Relaxed surfaces of LuCoSi (P4/nmm)

Miller indices refer to the conventional cell with roughly a = 4.0 Å, c = 6.2 Å. A slab's termination, or an adsorbate's site, needn't be the most stable one. Unless it was free, the lattice is the bulk crystal's, which may come from another functional.

A (001) slab (4 Co, 4 Lu and 4 Si atoms), relaxed in RPBE:
12
Lattice="3.9005 0 0 0 3.9005 0 0 0 26.2245" pbc="T T F"
Lu 0.975 0.975 7.696
Si 2.925 2.925 8.475
Co 2.925 0.975 9.771
Co 0.975 2.925 9.771
Si 0.975 0.975 11.106
Lu 2.925 2.925 11.941
Lu 0.975 0.975 14.284
Si 2.925 2.925 15.119
Co 2.925 0.975 16.454
Co 0.975 2.925 16.454
Si 0.975 0.975 17.75
Lu 2.925 2.925 18.528

A (001) slab with N added as an adsorbate (8 Co, 8 Lu, 1 N and 8 Si atoms), relaxed in RPBE with the first 16 atoms held:
25
Lattice="3.9005 3.9005 0 -3.9005 3.9005 0 0 0 26.2245" pbc="T T F"
Lu 0.975 0.975 6.446
Lu 0.975 4.876 6.446
Si -0.975 2.925 7.225
Si 2.925 2.925 7.225
Co -0.975 0.975 8.521
Co -2.925 2.925 8.521
Co 0.975 2.925 8.521
Co -0.975 4.876 8.521
Si 0.975 0.975 9.856
Si 0.975 4.876 9.856
Lu -0.975 2.925 10.691
Lu 2.925 2.925 10.691
Lu 0.975 0.975 13.034
Lu 0.975 4.876 13.034
Si -0.975 2.925 13.869
Si 2.925 2.925 13.869
Co -2.925 2.97 15.132
Co -0.957 0.977 15.198
Co 0.975 2.918 15.225
Co -0.993 4.877 15.198
Si 0.975 4.838 16.383
Si 0.975 1.013 16.545
Lu -1.135 2.815 17.429
Lu -0.815 6.716 17.429
N 0.975 5.501 18.029

A (001) slab with N added as an adsorbate (8 Co, 8 Lu, 1 N and 8 Si atoms), relaxed in RPBE with the first 16 atoms held:
25
Lattice="3.9005 3.9005 0 -3.9005 3.9005 0 0 0 26.2245" pbc="T T F"
Lu 0.975 0.975 6.446
Lu 0.975 4.876 6.446
Si -0.975 2.925 7.225
Si 2.925 2.925 7.225
Co -0.975 0.975 8.521
Co -2.925 2.925 8.521
Co 0.975 2.925 8.521
Co -0.975 4.876 8.521
Si 0.975 0.975 9.856
Si 0.975 4.876 9.856
Lu -0.975 2.925 10.691
Lu 2.925 2.925 10.691
Lu 0.975 0.975 13.034
Lu 0.975 4.876 13.034
Si -0.975 2.925 13.869
Si 2.925 2.925 13.869
Co -0.958 0.975 15.213
Co -2.925 2.942 15.213
Co 0.973 2.892 15.162
Co -1.008 4.873 15.162
Si 1.001 4.901 16.378
Si 0.955 0.955 16.56
Lu 2.891 2.891 17.401
Lu -0.833 3.068 17.457
N 0.683 4.583 18.066
